Relaxed point defects in MgZnSe2 (P-4m2)

Each is one defect in a periodic cell, named by the atoms that it adds and removes. Nearby atoms may have rearranged, and its site needn't be the most stable one. Unless it was free, the lattice is the bulk crystal's, which may come from another functional.

Sn in place of one Se atom (Mg12Se23SnZn12, charge +1, atomic moments summing to 0.5 μB), relaxed in r2SCAN+rVV10:
48
Lattice="-4.0798 -8.1596 -5.8167 4.0798 -8.1596 5.8167 -8.1596 4.0798 5.8167" pbc="T T T"
Zn -6.446 -6.081 -2.879
Se -2.237 -12.217 -1.756
Se -6.1 -8.121 -1.559
Se -6.176 -4.08 -1.45
Se -1.942 -8.17 -1.43
Se -1.907 -3.963 -1.29
Mg -8.106 -8.138 0.017
Mg -4.056 -8.139 -0.027
Mg -4.073 -4.06 0.038
Mg 0.063 -8.389 0.1
Mg -8.205 -4.04 0.105
Mg 0.126 -3.99 0.182
Se -0.04 -6.216 1.449
Se -4.058 -10.221 1.45
Se -4.063 -6.121 1.505
Se 0.003 -1.779 1.517
Se 0.005 -10.702 1.576
Se -8.131 -6.113 1.555
Se -8.087 -2.01 1.621
Se -4.095 -2.028 1.562
Sn 0.042 -13.861 1.849
Zn -6.072 -10.215 2.835
Zn -2.107 -10.27 2.917
Zn -6.062 -6.085 2.89
Zn -2.033 -6.141 2.885
Zn -10.192 -5.981 2.862
Zn -2.045 -2.007 2.885
Zn -6.079 -2.044 3.007
Zn -10.001 -1.931 3.15
Se -6.02 -8.18 4.211
Se -2.057 -8.205 4.234
Se 1.901 -8.154 4.184
Se -2.049 -4.074 4.217
Se -6.103 -12.197 4.292
Se -6.107 -4.122 4.347
Se -6.091 0.018 4.362
Mg -8.259 -8.142 5.267
Mg -4.051 -8.189 5.847
Mg -0.069 -8.193 5.817
Mg -4.036 -4.087 5.801
Mg -0.045 -4.101 5.77
Se -4.115 -6.122 7.338
Se -0.189 -6.124 7.302
Se -4.057 -2.046 7.325
Zn -6.165 -2.07 8.585
Zn -6.076 -6.203 8.768
Zn -2.147 -6.133 8.786
Mg -4.184 -4.036 11.382

Sn in place of one Se atom (Mg12Se23SnZn12, charge +3, atomic moments summing to 0.5 μB), relaxed in r2SCAN+rVV10:
48
Lattice="-4.0798 -8.1596 -5.8167 4.0798 -8.1596 5.8167 -8.1596 4.0798 5.8167" pbc="T T T"
Zn -2.311 -10.218 -2.945
Zn -6.657 -6.213 -2.593
Se -2.037 -12.192 -1.492
Se -6.116 -8.234 -1.49
Se -1.988 -8.187 -1.519
Se -6.111 -4.167 -1.511
Se -2.038 -4.045 -1.47
Mg -4.089 -12.243 0.039
Mg -4.064 -8.219 0.005
Mg -4.07 -4.138 0.037
Mg 0.008 -4.03 0.042
Mg -8.126 -4.157 0.1
Mg -0.062 -8.047 0.215
Sn 0.477 -13.277 0.836
Se -0.02 -10.537 1.409
Se -3.961 -6.193 1.536
Se -0.147 -1.917 1.497
Se -4.13 -10.224 1.56
Se -0.006 -6.021 1.625
Se -8.032 -2.107 1.57
Se -4.144 -2.137 1.59
Se -8.155 -6.217 1.682
Zn -5.951 -5.929 2.721
Zn -2.11 -10.316 2.883
Zn 2.059 -6.074 2.941
Zn -2.139 -2.12 2.937
Zn -6.133 -10.326 2.957
Zn -1.996 -6.147 3.045
Zn -9.945 -1.952 3.012
Zn -6.092 -2.095 3.055
Se -2.018 -8.277 4.242
Se 1.893 -8.184 4.203
Se -6.072 -12.322 4.372
Se -6.201 -4.221 4.435
Se -2.056 -4.105 4.35
Se -6.082 -0.051 4.395
Se -6.168 -8.34 4.51
Mg -8.126 -6.611 4.484
Mg -0.049 -8.287 5.854
Mg -3.962 -8.218 5.865
Mg -4.061 -4.156 5.898
Mg -4.041 -0.112 5.918
Se -0.089 -6.186 7.305
Se -4.078 -6.199 7.386
Se -4.074 -2.126 7.427
Zn -6.127 -6.163 8.685
Zn -2.08 -6.215 8.781
Mg -4.193 -4.181 11.385

Sn in place of one Se atom (Mg24Se47SnZn24), relaxed in r2SCAN+rVV10:
96
Lattice="0 8.1596 11.6335 8.1596 -12.2394 0 8.1596 12.2394 0" pbc="T T T"
Mg 4.08 -4.07 0.027
Mg 12.233 -4.073 0.024
Mg 4.085 4.056 0.041
Mg 8.153 4.109 0.017
Mg 12.221 4.055 0.038
Mg 8.157 -4.291 0.095
Mg 8.144 -0.05 0.065
Mg 4.072 0.028 0.064
Mg 12.204 0.024 0.057
Mg 8.158 8.353 0.06
Se 8.149 -6.522 1.516
Se 8.155 -2.151 1.534
Se 8.155 2.043 1.527
Se 4.075 6.116 1.533
Se 12.232 6.115 1.533
Se 8.151 6.208 1.483
Se 8.151 10.532 1.505
Se 4.077 -2.033 1.555
Se 12.234 -2.034 1.551
Se 12.151 2.046 1.592
Se 4.161 2.051 1.595
Sn 8.16 -10.094 1.816
Zn 6.094 -6.204 2.931
Zn 10.203 -6.197 2.918
Zn 6.123 -2.057 2.932
Zn 10.189 -2.057 2.931
Zn 6.176 2.044 2.944
Zn 10.137 2.044 2.944
Zn 6.135 6.135 2.895
Zn 10.172 6.143 2.89
Zn 6.116 10.273 2.928
Zn 10.191 10.285 2.924
Zn 2.189 2.091 3.068
Zn 14.127 2.055 3.059
Se 6.119 -4.126 4.273
Se 10.178 -4.124 4.27
Se 6.137 -0.014 4.313
Se 10.172 -0.014 4.313
Se 6.15 4.109 4.297
Se 10.155 4.113 4.292
Se 6.143 8.185 4.256
Se 10.156 8.196 4.251
Se 2.088 -0.009 4.401
Se 14.22 -0.025 4.408
Se 2.119 4.147 4.45
Se 14.196 4.126 4.44
Mg 8.148 -4.1 5.812
Mg 8.155 -0.003 5.849
Mg 8.154 4.105 5.848
Mg 4.091 8.131 5.767
Mg 12.203 8.131 5.767
Mg 8.15 8.165 5.828
Mg 4.124 0.004 5.874
Mg 12.182 0.002 5.88
Mg 4.17 4.122 5.891
Mg 12.14 4.116 5.878
Mg 8.156 12.257 5.856
Mg 8.151 16.322 5.852
Se 8.145 -2.063 7.346
Se 4.121 10.154 7.308
Se 12.174 10.158 7.305
Se 8.146 -6.11 7.372
Se 4.062 2.064 7.364
Se 8.162 2.053 7.36
Se 12.26 2.069 7.363
Se 8.149 6.136 7.379
Se 12.166 6.149 7.377
Se 4.131 6.155 7.385
Se 8.151 10.196 7.36
Se 8.162 14.293 7.39
Zn 6.041 -2.065 8.646
Zn 10.249 -2.066 8.644
Zn 6.098 2.093 8.709
Zn 10.226 2.092 8.711
Zn 2.057 6.101 8.704
Zn 14.234 6.09 8.699
Zn 6.126 10.194 8.749
Zn 6.141 6.142 8.799
Zn 10.158 6.137 8.796
Zn 10.172 10.197 8.752
Zn 6.132 14.294 8.772
Zn 10.193 14.297 8.774
Se 5.994 -0.004 9.996
Se 10.315 -0.004 9.995
Se 14.155 8.155 10.039
Se 2.03 4.111 10.149
Se 14.285 4.108 10.15
Se 2.117 8.162 10.051
Se 6.114 12.24 10.127
Se 10.193 12.24 10.128
Se 6.143 4.069 10.166
Se 10.17 4.07 10.165
Se 6.114 8.174 10.167
Se 10.17 8.173 10.161
Mg 8.156 -0.197 11.216
Mg 8.129 -3.873 11.32

Sn in place of one Se atom (Mg24Se47SnZn24, charge -1, atomic moments summing to 0.5 μB), relaxed in r2SCAN+rVV10:
96
Lattice="0 8.1596 11.6335 8.1596 -12.2394 0 8.1596 12.2394 0" pbc="T T T"
Mg 4.057 -4.062 0.018
Mg 8.143 -4.104 0.045
Mg 12.224 -4.07 0.009
Mg 8.125 0.009 0.031
Mg 12.217 0.034 0.045
Mg 4.054 4.059 0.036
Mg 8.141 4.087 0.002
Mg 12.231 4.055 0.034
Mg 8.143 8.212 0.024
Mg 4.03 0.044 0.061
Se 8.14 -6.188 1.498
Se 4.064 -2.025 1.548
Se 8.144 -2.039 1.544
Se 12.228 -2.032 1.539
Se 8.15 2.054 1.535
Se 4.063 6.126 1.529
Se 8.142 6.137 1.512
Se 12.22 6.125 1.526
Se 8.146 10.276 1.511
Sn 8.165 -10.196 1.617
Se 12.156 2.049 1.582
Se 4.147 2.058 1.593
Zn 6.111 -6.145 2.907
Zn 10.168 -6.146 2.904
Zn 6.103 -2.028 2.932
Zn 10.191 -2.033 2.924
Zn 10.154 2.043 2.926
Zn 6.156 2.051 2.935
Zn 6.108 6.13 2.907
Zn 10.178 6.128 2.905
Zn 6.12 10.246 2.923
Zn 10.173 10.247 2.93
Zn 2.086 2.068 3.001
Zn 14.228 2.052 2.978
Se 6.102 -4.083 4.287
Se 10.177 -4.082 4.283
Se 6.128 0.007 4.323
Se 10.177 0.002 4.318
Se 6.13 4.101 4.307
Se 10.153 4.096 4.301
Se 6.113 8.169 4.279
Se 10.163 8.167 4.28
Se 2.088 -0.037 4.389
Se 14.214 -0.039 4.381
Se 14.2 4.142 4.371
Se 2.087 4.158 4.388
Mg 8.14 -4.09 5.813
Mg 8.154 0 5.849
Mg 8.142 4.115 5.847
Mg 12.173 4.111 5.84
Mg 16.297 4.075 5.795
Mg 4.069 8.158 5.796
Mg 8.137 8.177 5.827
Mg 12.207 8.157 5.797
Mg 8.148 12.242 5.81
Mg 4.105 -0.013 5.873
Mg 12.2 -0.016 5.867
Mg 4.112 4.118 5.854
Se 8.136 -6.126 7.344
Se 4.053 2.065 7.346
Se 12.241 2.062 7.34
Se 8.141 -2.053 7.352
Se 8.145 2.062 7.352
Se 4.111 6.147 7.361
Se 8.132 6.149 7.376
Se 12.165 6.138 7.353
Se 4.071 10.172 7.352
Se 8.137 10.204 7.365
Se 12.207 10.17 7.354
Se 8.149 14.282 7.35
Zn 6.083 -2.058 8.717
Zn 10.197 -2.053 8.719
Zn 6.083 2.083 8.716
Zn 10.208 2.078 8.705
Zn 2.043 6.1 8.691
Zn 14.231 6.089 8.688
Zn 6.102 10.198 8.747
Zn 10.171 10.2 8.746
Zn 6.117 14.278 8.734
Zn 10.177 14.283 8.742
Zn 10.16 6.147 8.767
Zn 6.109 6.154 8.782
Se 6.033 0.027 10.032
Se 10.255 0.027 10.033
Se 14.177 8.119 10.047
Se 2.023 4.09 10.118
Se 6.109 4.095 10.137
Se 10.174 4.091 10.128
Se 14.265 4.082 10.115
Se 2.081 8.127 10.053
Se 10.169 8.175 10.149
Se 6.093 12.246 10.119
Se 10.191 12.245 10.121
Se 6.084 8.18 10.157
Mg 8.123 -4.056 11.437
Mg 8.142 -0.022 11.425

Sn in place of one Se atom (Mg24Se47SnZn24, charge -2), relaxed in r2SCAN+rVV10:
96
Lattice="0 8.1596 11.6335 8.1596 -12.2394 0 8.1596 12.2394 0" pbc="T T T"
Mg 4.061 -4.068 0
Mg 8.141 -3.998 0
Mg 3.999 0.043 0.034
Mg 8.137 0.038 0.002
Mg 12.267 0.032 0.031
Mg 4.016 4.047 0.018
Mg 12.274 4.049 0.018
Sn 8.174 -10.202 1.367
Se 8.136 -5.982 1.529
Se 4.066 -2.032 1.529
Se 8.149 -1.977 1.539
Se 12.233 -2.039 1.529
Se 8.159 2.052 1.528
Se 4.053 6.122 1.517
Se 8.144 6.072 1.514
Se 12.228 6.126 1.514
Se 8.152 10.066 1.535
Se 4.141 2.049 1.568
Se 12.175 2.044 1.558
Zn 6.112 -6.118 2.923
Zn 10.159 -6.125 2.913
Zn 6.1 -2.012 2.917
Zn 10.199 -2.019 2.917
Zn 1.971 2.047 2.882
Zn 6.141 2.043 2.899
Zn 10.182 2.039 2.897
Zn 14.354 2.041 2.857
Zn 6.096 6.113 2.89
Zn 10.191 6.115 2.893
Zn 6.13 10.22 2.924
Zn 10.175 10.224 2.925
Se 10.184 -4.056 4.295
Se 6.096 -4.049 4.3
Se 6.129 0.014 4.318
Se 10.184 0.009 4.316
Se 2.075 4.148 4.342
Se 6.127 4.087 4.289
Se 10.163 4.086 4.288
Se 14.214 4.14 4.33
Se 6.103 8.141 4.287
Se 10.183 8.144 4.289
Se 2.093 -0.054 4.362
Se 14.225 -0.053 4.35
Mg 8.139 -8.171 5.754
Mg 8.14 -4.086 5.82
Mg 8.157 0 5.847
Mg 12.223 -0.03 5.848
Mg 4.089 4.114 5.808
Mg 8.145 4.12 5.823
Mg 12.201 4.111 5.805
Mg 4.066 8.169 5.811
Mg 8.142 8.179 5.809
Mg 12.215 8.172 5.819
Mg 8.155 12.228 5.77
Mg 4.096 -0.032 5.858
Se 8.139 -6.144 7.319
Se 4.051 2.065 7.306
Se 8.15 2.075 7.33
Se 12.25 2.062 7.306
Se 4.116 6.131 7.329
Se 12.168 6.128 7.329
Se 8.15 14.269 7.319
Se 8.147 -2.049 7.354
Se 8.141 6.155 7.358
Se 4.055 10.178 7.371
Se 8.151 10.202 7.355
Se 12.249 10.176 7.382
Zn 6.078 2.082 8.683
Zn 10.221 2.077 8.686
Zn 2.049 6.09 8.665
Zn 14.234 6.092 8.668
Zn 6.106 6.165 8.749
Zn 10.175 6.16 8.747
Zn 6.108 10.2 8.728
Zn 10.193 10.202 8.732
Zn 6.117 14.265 8.703
Zn 10.184 14.266 8.702
Zn 6.131 -2.051 8.78
Zn 10.172 -2.054 8.765
Se 6.075 0.069 10.031
Se 10.219 0.063 10.025
Se 2.053 8.083 10.035
Se 14.225 8.084 10.044
Se 2.033 4.064 10.087
Se 6.102 4.11 10.102
Se 10.184 4.106 10.103
Se 14.257 4.063 10.087
Se 6.081 8.181 10.142
Se 10.194 8.178 10.139
Se 6.086 12.243 10.109
Se 10.207 12.245 10.111
Mg 8.146 0.144 11.558
Mg 12.226 4.085 11.632
Mg 8.146 12.214 11.608
Mg 8.144 16.256 11.613
Mg 8.137 20.253 11.563

Na in place of one Mg atom (Mg11NaSe24Zn12, charge +1), relaxed in r2SCAN+rVV10:
48
Lattice="-4.0798 -8.1596 -5.8167 4.0798 -8.1596 5.8167 -8.1596 4.0798 5.8167" pbc="T T T"
Zn -6.429 -6.191 -3.008
Se -5.994 -4.183 -1.655
Se -6.175 -8.153 -1.56
Se -2.118 -12.021 -1.512
Se -2.036 -8.16 -1.538
Se -1.991 -4.169 -1.445
Mg -4.123 -8.064 -0.065
Mg -8.02 -4.085 -0.119
Mg 0.012 -8.239 0.036
Mg -8.18 -8.122 0.006
Mg -4.097 -4.122 0.026
Na -11.616 -4.47 0.144
Mg 0.07 -4.218 0.152
Se -0.688 -14.485 0.945
Se -4.044 -10.103 1.434
Se -8.064 -2.005 1.416
Se -0.022 -10.324 1.522
Se -8.17 -6.051 1.494
Se -4.063 -2.061 1.506
Se -4.069 -6.119 1.559
Se 0.064 -6.275 1.66
Se -0.12 -2.296 1.701
Zn -6.069 -10.097 2.813
Zn -10.246 -6.069 2.808
Zn -2.101 -10.257 2.896
Zn -6.136 -6.07 2.904
Zn -6.066 -1.991 2.892
Zn -2.033 -6.138 2.954
Zn 2.083 -5.894 3.032
Zn -2.117 -2.117 3.017
Zn -9.637 -2.092 3.167
Se -5.842 -12.111 4.097
Se -1.943 -8.229 4.268
Se -6.078 -8.108 4.277
Se -6.17 -4.029 4.276
Se -6.163 0.016 4.318
Se -2.154 -4.145 4.379
Se 2.349 -7.538 4.909
Mg -8.201 -8.169 5.645
Mg -4 -8.071 5.751
Mg -0.073 -4.037 5.826
Mg 0.018 -8.132 5.893
Mg -4.192 -4.008 5.871
Se -0.271 -6.095 7.307
Se -4.125 -6.077 7.375
Se -4.108 -1.97 7.386
Zn -6.132 -6.662 8.428
Zn -2.131 -6.06 8.839

Na in place of one Mg atom (Mg11NaSe24Zn12, charge +2, atomic moments summing to 0.7 μB), relaxed in r2SCAN+rVV10:
48
Lattice="-4.0798 -8.1596 -5.8167 4.0798 -8.1596 5.8167 -8.1596 4.0798 5.8167" pbc="T T T"
Zn -6.479 -6.209 -2.996
Se -6.005 -4.185 -1.698
Se -2.231 -12.089 -1.636
Se -6.159 -8.176 -1.594
Se -2.025 -8.164 -1.56
Se -1.975 -4.074 -1.409
Mg -8.051 -4.155 -0.243
Mg -4.13 -8.136 -0.055
Mg -4.124 -4.149 0.009
Se -0.82 -14.34 0.875
Na -10.853 -3.679 1.201
Se -8.133 -6.101 1.432
Se -8.118 -2.085 1.401
Se -0.059 -10.323 1.473
Se -4.1 -10.173 1.482
Se -4.055 -6.159 1.518
Se -4.065 -2.079 1.473
Se -0.042 -2.006 1.51
Se 0.062 -6.228 1.614
Zn -10.154 -6.105 2.766
Zn -6.101 -10.262 2.909
Zn -2.109 -10.243 2.874
Zn -2.031 -6.168 2.916
Zn -6.103 -6.141 2.863
Zn -6.068 -2.076 2.855
Zn -2.053 -2.086 2.895
Zn -9.479 -1.999 3.348
Se -6.086 -8.176 4.244
Se -6.159 -4.103 4.236
Se -6.174 -12.22 4.34
Se -1.949 -8.233 4.256
Se -2.112 -4.117 4.263
Se -6.154 -0.078 4.292
Se 2.393 -7.618 4.983
Mg -8.248 -8.072 5.508
Mg -4.017 -8.128 5.744
Mg -8.117 -4.14 5.838
Mg -4.151 -4.056 5.793
Mg -0.119 -4.067 5.833
Mg -4.089 -0.05 5.797
Mg -0.014 -8.116 5.91
Mg -8.047 -0.043 5.968
Se -4.13 -6.117 7.33
Se -0.351 -6.085 7.359
Se -4.087 -2.059 7.379
Zn -6.155 -6.681 8.352
Zn -6.058 -1.969 8.806
Zn -2.225 -6.11 8.911

Na in place of one Mg atom (Mg23NaSe48Zn24, charge -1), relaxed in r2SCAN+rVV10:
96
Lattice="0 8.1596 11.6335 8.1596 -12.2394 0 8.1596 12.2394 0" pbc="T T T"
Mg 8.164 -8.163 0.019
Mg 4.067 -4.073 0.003
Mg 8.164 -4.07 0.003
Mg 12.258 -4.075 0.004
Mg 8.16 -0.008 0
Mg 4.07 4.065 -0.001
Mg 8.164 8.159 0.021
Na 8.164 12.227 0.007
Se 8.164 -6.096 1.531
Se 4.071 -2.04 1.535
Se 8.162 -2.037 1.536
Se 12.253 -2.04 1.534
Se 4.072 2.033 1.532
Se 8.163 2.027 1.521
Se 12.256 2.032 1.531
Se 4.085 6.113 1.522
Se 8.165 6.084 1.519
Se 12.243 6.113 1.518
Se 8.167 -10.097 1.604
Se 8.163 10.087 1.617
Zn 6.121 -6.121 2.91
Zn 10.206 -6.121 2.912
Zn 6.107 -2.044 2.903
Zn 10.216 -2.044 2.903
Zn 6.114 2.033 2.891
Zn 10.213 2.032 2.889
Zn 2.016 2.07 2.925
Zn 14.315 2.069 2.921
Zn 6.129 6.113 2.905
Zn 10.202 6.113 2.903
Zn 6.147 10.17 2.931
Zn 10.178 10.168 2.931
Se 6.124 -4.08 4.293
Se 10.2 -4.079 4.294
Se 2.041 0.004 4.29
Se 6.125 0.001 4.285
Se 10.2 0.001 4.284
Se 14.286 0.004 4.288
Se 2.064 4.104 4.326
Se 6.136 4.064 4.281
Se 10.19 4.064 4.279
Se 14.263 4.103 4.323
Se 6.107 8.123 4.321
Se 10.218 8.122 4.321
Mg 8.161 -4.084 5.825
Mg 4.072 0.01 5.799
Mg 8.163 -0.006 5.815
Mg 12.254 0.013 5.797
Mg 0.002 4.085 5.823
Mg 4.11 4.069 5.819
Mg 8.163 4.074 5.818
Mg 12.216 4.069 5.815
Mg 4.073 8.147 5.831
Mg 8.161 8.145 5.821
Mg 12.252 8.143 5.831
Mg 8.162 12.236 5.809
Se 8.164 -6.125 7.342
Se 8.162 -2.036 7.332
Se 4.093 2.033 7.349
Se 8.165 2.038 7.346
Se 12.24 2.035 7.347
Se 4.112 6.096 7.33
Se 12.217 6.093 7.329
Se 4.104 10.218 7.306
Se 8.161 10.193 7.339
Se 12.221 10.214 7.307
Se 8.165 14.273 7.345
Se 8.164 6.107 7.352
Zn 6.097 -2.068 8.705
Zn 10.227 -2.064 8.704
Zn 6.128 2.026 8.741
Zn 10.204 2.03 8.737
Zn 2.069 6.143 8.712
Zn 6.123 6.119 8.735
Zn 10.204 6.119 8.732
Zn 14.26 6.138 8.714
Zn 6.117 10.191 8.717
Zn 10.206 10.191 8.715
Zn 6.124 14.283 8.734
Zn 10.207 14.285 8.732
Se 2.142 8.161 10.02
Se 14.184 8.157 10.022
Se 6.13 -0.015 10.102
Se 10.197 -0.01 10.1
Se 2.037 4.082 10.102
Se 6.12 4.075 10.118
Se 10.208 4.077 10.117
Se 14.29 4.079 10.104
Se 6.135 8.159 10.109
Se 10.186 8.159 10.109
Se 6.117 12.23 10.106
Se 10.209 12.231 10.104
Mg 4.068 8.156 11.616
Mg 12.252 8.154 11.614
Mg 8.163 12.219 11.622
Mg 12.255 12.222 11.631
